Relaxed structures: amorphous As35Sb24Se41

A learned potential made each cell by melting and quenching, and DFT then relaxed it at 0 K.

A cell of the glass, with its volume free (As34Sb24Se40), relaxed in r2SCAN+rVV10:
98
Lattice="14.1747 0 0 0 14.1747 0 0 0 14.1747" pbc="T T T"
As 0.852 6.126 0.038
Se 9.951 11.38 0.113
Sb 7.322 1.243 0.264
As 8.052 7.124 0.259
Se 5.982 11.61 0.313
Se 13.822 0.728 0.428
As 10.31 8.115 0.695
Se 4.73 4.648 0.827
Se 3.779 0.565 0.853
Se 13.347 9.436 1.111
As 9.706 0.556 1.47
Se 11.332 6.133 1.673
Se 7.126 8.305 2.151
Se 1.898 3.108 2.3
Sb 13.626 7.147 2.447
Se 10.2 2.679 2.499
Sb 13.518 3.152 2.702
Se 3.212 9.413 2.741
As 6.045 11.62 2.689
Sb 12.203 10.955 2.952
As 3.619 11.776 3.023
As 0.993 13.715 3.337
As 6.306 14.012 3.328
Se 2.846 6.123 3.551
Sb 6.178 6.343 3.586
As 8.752 13.68 3.552
As 7.3 3.16 3.803
As 13.096 0.753 3.928
As 0.376 11.442 4.149
As 9.789 8.236 4.603
As 12.218 8.813 4.579
Se 8.27 5.184 4.705
Se 13.664 4.772 4.8
Sb 9.335 1.8 4.886
Se 9.006 10.464 4.942
Se 5.247 3.041 5.121
Sb 3.141 8.234 5.05
As 2.533 0.204 5.168
Sb 2.103 4.29 5.281
Se 5.74 8.089 5.504
As 3.736 12.195 5.467
As 6.084 13.047 5.584
As 11.277 12.946 5.744
As 13.465 1.539 6.242
As 13.53 11.993 6.285
As 12.347 9.882 6.776
Sb 5.226 1.034 6.883
Se 9.534 7.709 6.949
As 10.141 11.111 6.988
As 1.093 0.122 7.206
As 11.504 6.355 7.292
As 11.467 0.562 7.432
Se 2.45 5.804 7.431
Se 1.875 10.268 7.36
Se 7.738 1.163 7.626
Sb 5.07 5.211 7.903
As 10.49 4.17 7.972
Se 1.972 2.203 8.212
As 8.202 5.005 8.461
Sb 0.057 8.427 8.514
Sb 4.687 8.828 8.578
Se 6.888 10.155 8.675
Sb 13.912 3.5 8.816
Se 4.457 13.338 9.126
Se 12.631 13.613 9.23
As 5.116 2.894 9.4
Sb 1.915 11.792 9.431
As 7.578 2.773 9.461
Se 11.989 7.176 9.488
Se 5.403 6.738 9.984
Se 13.875 10.27 10.266
As 11.036 4.434 10.393
Se 1.666 7.029 10.502
Sb 5.831 11.731 10.52
Sb 12.976 1.478 10.793
Se 10.449 2.11 10.843
Se 3.659 10.095 10.757
Se 10.112 11.309 10.782
As 8.759 5.388 10.856
Sb 9.202 8.079 10.904
Sb 1.359 4.458 11.024
Se 1.911 0.211 11.595
Se 4.853 2.96 11.78
Se 7.701 14.168 12.154
Sb 10.11 13.324 12.506
As 11.272 7.973 12.614
As 11.527 10.483 12.617
Sb 1.22 8.403 12.733
Se 7.423 8.686 12.737
Se 13.658 4.722 12.836
Sb 0.14 13.019 12.842
Sb 6.369 4.831 12.884
Sb 3.976 12.868 13.273
As 3.233 5.721 13.455
Se 3.589 8.047 13.802
Sb 1.884 1.991 13.981
Se 8.332 3.557 13.978
Se 1.877 11.522 14.13

A cell of the glass, with its volume free (As36Sb24Se42), relaxed in r2SCAN+rVV10:
102
Lattice="14.3748 0 0 0 14.3748 0 0 0 14.3748" pbc="T T T"
As 7.955 1.412 0.213
Sb 12.715 2.077 0.881
As 0.467 12.522 0.896
Se 10.904 13.547 0.876
As 2.8 13.465 0.968
Se 5.001 8.733 1.134
Se 13.929 4.382 1.303
Sb 11.781 8.175 1.466
Se 9.202 8.284 1.842
Sb 5.552 11.102 2.05
As 1.311 10.49 2.101
Sb 9.637 0.94 2.317
Se 3.796 5.543 2.348
As 12.155 10.767 2.323
Se 10.276 4.229 2.366
Sb 5.612 0.747 2.732
Sb 8.335 5.973 2.742
Se 13.558 0.769 2.929
Se 2.697 1.965 2.92
As 3.114 11.975 2.939
Se 6.381 3.201 3.096
As 1.828 6.838 3.092
As 12.474 4.939 3.156
Se 7.85 13.766 3.443
Sb 5.381 7.778 3.628
Sb 10.064 10.393 3.985
As 14.011 10.826 3.958
Se 2.971 8.659 4.223
Sb 4.055 3.815 4.341
Se 6.377 10.182 4.32
Sb 13.266 2.77 4.709
As 13.803 8.48 4.652
Sb 2.456 0.377 4.967
Se 1.416 5.4 5.012
Se 5.041 0.231 5.229
Se 8.586 6.481 5.32
As 11.401 8.396 5.268
Se 11.052 1.569 5.446
As 10.693 5.309 5.682
Se 10.368 12.327 5.802
As 9.357 3.225 6.01
Se 4.897 6.176 6.33
Se 1.82 2.438 6.504
Sb 7.839 12.499 6.534
As 2.623 6.807 6.652
As 14.043 8.267 7.184
Sb 12.821 11.634 7.281
Se 13.067 4.073 7.476
Se 4.513 10.607 7.493
As 6.477 9.147 7.578
As 11.737 9.175 7.562
Se 0.7 10.262 7.946
Se 8.654 0.044 8.079
Sb 7.476 5.355 8.099
As 11.031 5.727 8.119
Se 14.301 0.447 8.319
Sb 6.529 1.57 8.312
Sb 12.058 1.872 8.377
Sb 3.342 3.187 8.515
As 9.586 3.722 8.494
Se 1.943 5.408 8.525
Se 8.984 7.373 8.51
Se 4.505 14.371 8.511
Se 7.932 10.784 8.644
As 5.129 7.863 9.3
Sb 5.221 11.95 9.633
Se 11.811 12.326 9.597
Se 2.488 11.968 10.039
As 13.799 13.554 10.256
Se 2.029 2.358 10.564
As 6.518 6.196 10.558
Sb 2.275 9.24 10.575
Se 12.509 2.855 10.82
As 6.871 2.142 10.958
As 9.125 1.087 11.072
As 4.715 4.632 11.125
Se 13.781 6.94 11.123
Se 4.881 9.416 11.154
As 2.73 6.183 11.279
Se 9.071 13.172 11.702
As 4.778 1.006 11.828
Sb 0.772 4.439 11.762
Sb 10.647 7.805 11.769
As 12.546 0.705 11.888
As 9.014 4.336 12.205
As 2.092 13.077 12.156
Se 8.425 8.996 12.716
Se 5.685 13.306 12.747
As 0.276 11.588 12.943
Sb 6.563 7.332 13.063
As 9.833 2.173 13.17
Se 10.793 5.679 13.246
As 1.763 9.641 13.198
Se 14.369 1.157 13.428
Sb 0.052 7.602 13.537
Se 11.833 9.406 13.503
As 5.064 4.505 13.582
As 3.811 12.012 13.57
Se 2.282 6.049 13.71
Se 4.458 2.232 13.92
As 7.484 4.945 14.028
Sb 8.49 13.18 14.24

A cell of the glass, with its volume free (As34Sb24Se40), relaxed in r2SCAN+rVV10:
98
Lattice="14.2319 0 0 0 14.2319 0 0 0 14.2319" pbc="T T T"
Se 1.443 10.469 0.313
Sb 7.877 11.613 0.294
Se 4.061 4.363 0.471
Se 7.285 6.048 0.575
Sb 1.436 5.173 0.714
Sb 12.344 9.65 0.709
Se 12.951 6.36 0.802
Sb 14.181 14.2 0.8
Sb 4.961 0.511 1.122
Se 6.832 9.593 1.596
As 10.076 12.527 1.585
Se 7.537 0.666 1.874
As 4.827 12.05 1.935
Se 11.911 0.889 2.021
Sb 4.975 6.225 1.956
Se 10.305 4.341 2.509
As 12.703 4.693 2.47
As 2.178 9.857 2.552
Se 1.265 1.245 2.737
As 2.486 12.283 2.756
As 11.158 10.692 2.911
Se 2.084 6.278 2.95
As 13.281 11.96 3.165
As 4.314 2.524 3.282
Se 6.281 3.857 3.664
Sb 8.27 9.014 3.701
As 0.096 9.831 3.901
Sb 13.256 1.417 4.115
Sb 7.437 1.506 4.279
As 13.233 6.305 4.304
Sb 2.083 3.785 4.564
Se 11.142 7.394 4.589
As 4.775 9.776 4.702
Sb 8.086 11.766 4.656
Sb 9.594 5.336 4.759
Se 4.979 0.858 4.93
Se 6.304 7.921 5.019
Se 2.671 12.485 5.155
Se 13.038 13.227 5.192
As 1.331 10.612 5.913
Se 3.004 8.845 6.055
As 11.155 3.701 6.193
As 13.319 4.838 6.301
Se 3.209 5.294 6.285
Sb 5.771 11.623 6.378
Se 1.747 1.833 6.467
Se 9.837 11.361 6.544
As 9.764 13.763 6.902
Sb 6.009 4.571 7.411
As 12.742 6.825 7.709
Se 8.086 2.973 7.766
Se 9.439 6.781 7.938
As 13.182 0.229 8.036
Se 0.854 7.499 7.958
Se 7.675 13.875 8.117
Sb 2.385 3.598 8.225
As 7.027 10.051 8.172
Sb 10.127 4.339 8.605
Se 0.085 12.402 8.577
Se 4.785 2.708 8.695
Sb 3.412 11.319 8.899
Se 11.007 13.987 8.946
Se 11.785 9.594 9.174
Se 5.875 6.39 9.296
As 8.033 11.918 9.494
Se 5.153 9.556 9.613
As 13.727 1.892 9.825
As 12.781 5.511 9.852
As 9.841 8.184 9.871
Se 4.472 13.426 10.037
Se 1.753 1.099 10.105
Sb 0.378 7.41 10.493
Se 2.017 10.2 10.836
Sb 0.125 12.025 11.158
As 6.296 12.402 11.227
Se 8.063 4.224 11.266
As 5.784 5.132 11.338
As 11.284 6.843 11.325
Sb 7.173 0.729 11.412
Se 2.384 5.953 11.386
As 12.422 10.1 11.449
Sb 10.496 2.038 11.465
As 12.793 0.655 11.725
As 10.653 11.746 11.941
Sb 2.216 2.04 12.529
As 9.602 5.544 12.624
As 9.019 10.029 12.701
Sb 6.43 7.37 12.78
Se 9.188 0.372 13.01
Se 11.267 3.854 13.137
Se 5.655 1.812 13.183
As 1.957 7.299 13.343
As 13.875 2.094 13.397
Se 2.62 14.017 13.693
Sb 3.943 10.829 13.824
As 11.779 12.168 14.06
As 4.195 8.028 14.179
Se 10.14 8.511 14.174

A cell of the glass, with its volume free (As36Sb24Se42), relaxed in r2SCAN+rVV10:
102
Lattice="14.5153 0 0 0 14.5153 0 0 0 14.5153" pbc="T T T"
Se 1.667 13.999 0.13
Se 5.926 12.817 0.591
Se 4.354 5.2 0.665
Se 12.566 14.064 0.651
Sb 1.141 11.6 0.941
Se 7.995 10.113 1.048
As 7.105 0.331 1.057
Se 5.121 1.707 1.131
Sb 9.579 8.083 1.053
As 12.894 11.722 1.069
Se 10.955 4.496 1.193
As 6.28 3.858 1.258
Se 10.023 2.334 1.531
Sb 0.844 4.988 1.849
Se 7.753 6.523 2.028
Se 4.056 9.929 2.033
As 0.792 7.563 2.653
Sb 4.483 12.404 2.738
Sb 2.365 1.284 3.001
Se 11.341 8.391 2.965
Sb 6.478 9.369 3.071
Se 9.962 13.963 3.211
Se 12.567 12.038 3.444
As 7.693 0.218 3.506
As 8.573 2.592 3.457
As 10.18 11.571 3.476
As 2.589 3.92 3.631
As 13.605 4.533 3.843
Se 0.92 10.854 4.167
Se 6.47 11.732 4.247
Se 0.21 0.57 4.285
As 2.623 7.262 4.287
As 13.766 6.932 4.548
Sb 8.154 5.99 4.573
Se 5.566 6.241 4.609
Se 4.104 0.687 4.857
Sb 5.027 3.254 4.973
Se 10.267 2.185 5.129
Sb 3.037 9.775 5.276
As 0.995 4.035 5.497
Se 8.329 8.361 5.581
Sb 10.892 8.725 5.568
Se 10.274 11.313 5.861
As 1.177 6.449 6.122
Sb 1.524 13.701 6.058
Se 11.365 5.621 6.375
Sb 14.051 10.489 6.373
Sb 9.42 3.852 6.907
Se 6.974 1.813 7.033
Se 3.778 3.858 7.097
Sb 4.548 6.501 7.158
Se 13.834 12.959 7.212
Se 7.163 12.46 7.511
Se 1.742 9.833 7.573
Se 1.806 1.259 7.666
Sb 13.19 2.17 7.739
Se 5.405 9.274 7.749
Sb 8.84 14.434 7.795
Sb 4.879 13.448 8.184
Se 14.137 4.529 8.561
Se 6.552 5.761 8.598
As 13.116 8.022 8.724
Se 10.758 2.564 8.795
Sb 11.836 5.679 8.96
As 5.724 1.346 9.098
As 11.082 9.336 9.144
Sb 7.244 8.257 9.171
As 10.41 12.849 9.764
As 1.435 0.395 9.87
Se 3.083 6.547 9.938
As 12.35 11.312 9.857
As 13.5 0.834 10.04
As 7.89 0.774 10.184
Sb 3.703 9.099 10.436
Se 5.042 12.059 10.401
As 8.578 11.456 10.584
As 1.884 2.71 10.69
As 14.097 8.45 10.93
As 13.982 2.945 11.278
Sb 0.928 6.128 11.265
As 10.258 8.408 11.313
Se 1.317 11.988 11.405
Se 6.014 8.485 11.469
As 7.49 13.367 11.742
Se 4.392 0.627 11.869
As 11.321 13.744 11.912
Se 12.339 5.605 12.301
As 12.049 11.368 12.318
As 9.77 10.487 12.538
Sb 3.587 12.715 12.521
As 12.303 8.018 12.637
Sb 4.562 4.515 12.673
Se 8.203 5.459 12.823
As 2.967 2.261 12.896
As 0.926 10.282 13.054
Sb 10.386 4.104 13.203
As 3.067 9.031 13.165
Se 9.349 13.967 13.222
As 6.966 3.429 13.407
As 14.084 14.416 13.356
Se 1.933 6.957 13.546
Se 13.826 2.253 13.617

A cell of the glass, with its volume free (As34Sb24Se40), relaxed in r2SCAN+rVV10:
98
Lattice="14.1679 0 0 0 14.1679 0 0 0 14.1679" pbc="T T T"
As 4.927 2.815 0.532
Sb 1.182 6.15 0.514
Se 12.881 1.588 0.569
Se 3.959 6.654 0.601
Se 9.793 9.001 0.621
Se 3.661 11.356 0.574
Sb 1.254 2.005 0.693
Sb 13.614 9.973 0.978
Se 6.769 14.061 1.399
Se 6.495 9.849 1.478
Sb 6.765 6.236 1.843
Sb 8.818 11.064 1.789
Se 12.377 12.117 1.846
Sb 4.335 0.464 2.175
As 5.992 3.734 2.51
As 12.127 8.292 2.5
Se 9.252 5.647 2.636
Se 1.105 3.335 2.902
Se 10.92 2.656 3.133
Sb 10.479 0.039 3.198
Se 3.641 8.432 3.491
As 4.022 4.649 3.697
Se 14.129 7.618 3.787
Se 4.239 12.089 3.848
Sb 5.717 9.917 3.946
Sb 2.096 10.486 3.979
Sb 13.699 1.346 4.091
Se 1.545 13.752 4.145
Sb 8.758 3.612 4.168
Se 9.082 10.055 4.22
Se 8.149 13.87 4.284
As 11.505 9.904 4.38
Se 5.274 1.159 4.533
Sb 12.482 5.879 4.93
As 5.791 5.801 5.058
Se 11.795 13.632 5.339
As 3.822 2.83 5.453
As 8.73 6.962 5.735
As 11.044 7.962 5.9
Se 13.592 2.443 6.437
Se 9.619 4.834 6.398
Sb 9.207 12.762 6.393
Sb 2.733 13.275 6.443
As 5.902 3.77 6.532
Se 2.776 10.588 6.546
As 1.123 4.159 6.609
As 4.346 6.944 6.704
As 0.97 7.764 7.035
As 13.587 9.766 6.982
As 5.91 8.753 7.294
As 13.604 5.831 7.358
Se 6.64 12.387 7.384
Se 9.142 0.9 7.708
As 6.725 0.553 7.834
As 7.995 7.713 8.03
Se 0.61 13.4 7.951
As 11.83 8.596 8.217
As 4.9 5.154 8.332
Se 10.203 10.288 8.69
Se 1.662 3.758 8.943
Sb 0.95 10.924 8.873
Sb 3.199 1.68 9.03
As 7.137 5.734 9.187
Se 1.637 7.704 9.314
Sb 11.477 12.558 9.364
Se 11.008 4.653 9.611
As 5.055 9.122 9.561
As 6.505 0.534 10.324
As 7.176 10.194 10.345
Se 5.288 2.609 10.38
As 4.755 12.902 10.601
As 5.847 7.068 10.796
Se 13.292 11.41 10.829
Sb 9.458 1.24 11.033
Se 12.141 1.164 10.975
Sb 13.187 4.326 11.087
Se 9.671 7.529 11.147
Se 1.884 0.968 11.161
Sb 13.612 7.285 11.204
Se 9.544 12.761 11.156
As 9.536 5.125 11.462
Se 2.766 10.621 11.498
As 7.573 8.328 12.067
As 6.296 11.698 12.119
As 3.633 14.118 12.467
Se 1.627 7.589 12.6
Sb 4.694 5.063 12.911
Sb 13.143 13.864 12.893
As 4.657 10.032 12.973
Sb 11.546 10.002 13.067
As 2.091 12.246 13.132
Se 1.439 4.014 13.181
Sb 11.411 4.492 13.393
As 6.568 1.223 13.575
Se 8.937 1.811 13.585
Se 7.227 5.397 13.578
Se 12.534 6.783 13.834
As 11.038 12.546 13.942

A cell of the glass, with its volume free (As36Sb24Se42), relaxed in r2SCAN+rVV10:
102
Lattice="14.4407 0 0 0 14.4407 0 0 0 14.4407" pbc="T T T"
Se 12.277 1.949 0.116
Sb 7.803 6.232 0.13
Se 6.788 0.13 0.248
As 10.319 5.446 0.247
As 1.843 10.29 0.339
As 9.884 1.541 0.434
Se 1.413 6.918 0.448
Sb 5.583 2.509 0.578
As 3.176 12.394 0.596
Sb 10.366 12.599 1.025
Se 8.26 11.159 1.135
Se 1.763 1.491 1.286
Se 4.578 5.313 1.291
As 9.732 3.577 1.811
Sb 3.689 8.999 1.784
Se 13.406 4.928 1.894
Sb 1.964 4.827 1.964
Sb 9.081 8.89 2.112
Se 13.036 8.915 2.241
Sb 0.078 11.045 2.238
Se 4.668 11.39 2.233
Sb 14.168 0.499 2.318
Se 7.309 3.525 2.261
As 12.5 2.739 2.451
Se 8.495 0.315 3.246
As 11.456 12.186 3.403
Se 6.898 8.563 3.471
Se 10.114 6.092 3.914
As 6.248 14.084 3.964
Se 5.025 1.78 4.235
Sb 12.768 6.166 4.17
Sb 10.987 9.697 4.211
Se 2.088 5.815 4.391
As 1.679 10.747 4.402
As 9.749 13.34 4.773
Se 0.632 0.301 4.889
Sb 1.026 3.26 4.886
Sb 7.014 10.786 4.902
As 11.329 0.762 4.981
Se 6.633 5.521 5.143
Sb 0.638 8.429 5.213
Se 12.978 3.865 5.48
As 4.313 8.198 5.79
Sb 7.762 3.275 5.94
Se 14.341 10.85 6.06
Se 9.12 10.21 6.217
As 13.145 14.071 6.237
Sb 9.246 6.823 6.324
Se 6.663 13.828 6.327
Sb 4.64 1.046 6.716
As 5.064 6.06 6.917
Se 11.756 7.523 7.03
As 5.556 9.946 7.045
Se 3.815 11.627 6.977
As 10.457 1.437 7.202
As 2.357 7.971 7.267
Se 1.736 3.045 7.355
Se 9.528 4.472 7.453
As 12.92 1.66 7.755
Se 6.142 2.765 7.902
Sb 0.549 5.291 8.119
Se 9.997 13.663 8.11
Sb 1.981 10.377 8.343
Se 6.363 7.056 8.692
Se 12.795 4.574 9.422
As 11.913 6.796 9.357
Se 13.981 8.121 9.355
Sb 6.076 12.199 9.673
Se 3.062 1.024 9.921
Se 3.899 4.331 9.872
Se 12.995 0.751 9.996
Sb 10.335 0.673 10.226
Se 3.563 9.498 10.391
As 9.329 11.514 10.363
Sb 1.545 13.449 10.425
As 1.832 5.378 10.54
As 12.708 11.493 10.476
As 5.49 5.962 10.694
As 7.14 4.132 10.826
As 10.974 9.762 10.837
As 9.118 5.67 10.933
Se 6.681 14.419 10.907
As 3.799 11.762 11.077
Se 7.342 10.532 11.25
Se 0.711 3.611 11.759
Sb 0.336 8.229 11.871
Se 0.151 10.814 11.857
As 9.817 13.244 12.089
Se 8.196 7.406 12.294
Sb 2.713 2.011 12.352
As 12.221 12.935 12.408
As 10.626 4.362 12.503
As 9.087 2.465 12.747
Se 1.293 14.312 12.874
As 5.258 14.264 12.871
Se 12.546 7.566 13.064
As 7.158 3.877 13.265
As 10.962 9.377 13.262
As 4.9 11.813 13.288
Sb 3.634 6.399 13.578
Se 4.929 8.617 13.925
As 12.31 11.213 14.194
